Relaxed crystal structures

NaMnBi (Cmcm), relaxed in r2SCAN+rVV10:
{"group": "Cmcm", "cell": {"a": 4.429, "b": 14.913, "c": 4.566}, "sites": [["Na", "4c", 0, 0.4173, 0.25], ["Mn", "4c", 0, 0.7515, 0.25], ["Bi", "4c", 0, 0.1312, 0.25]]}
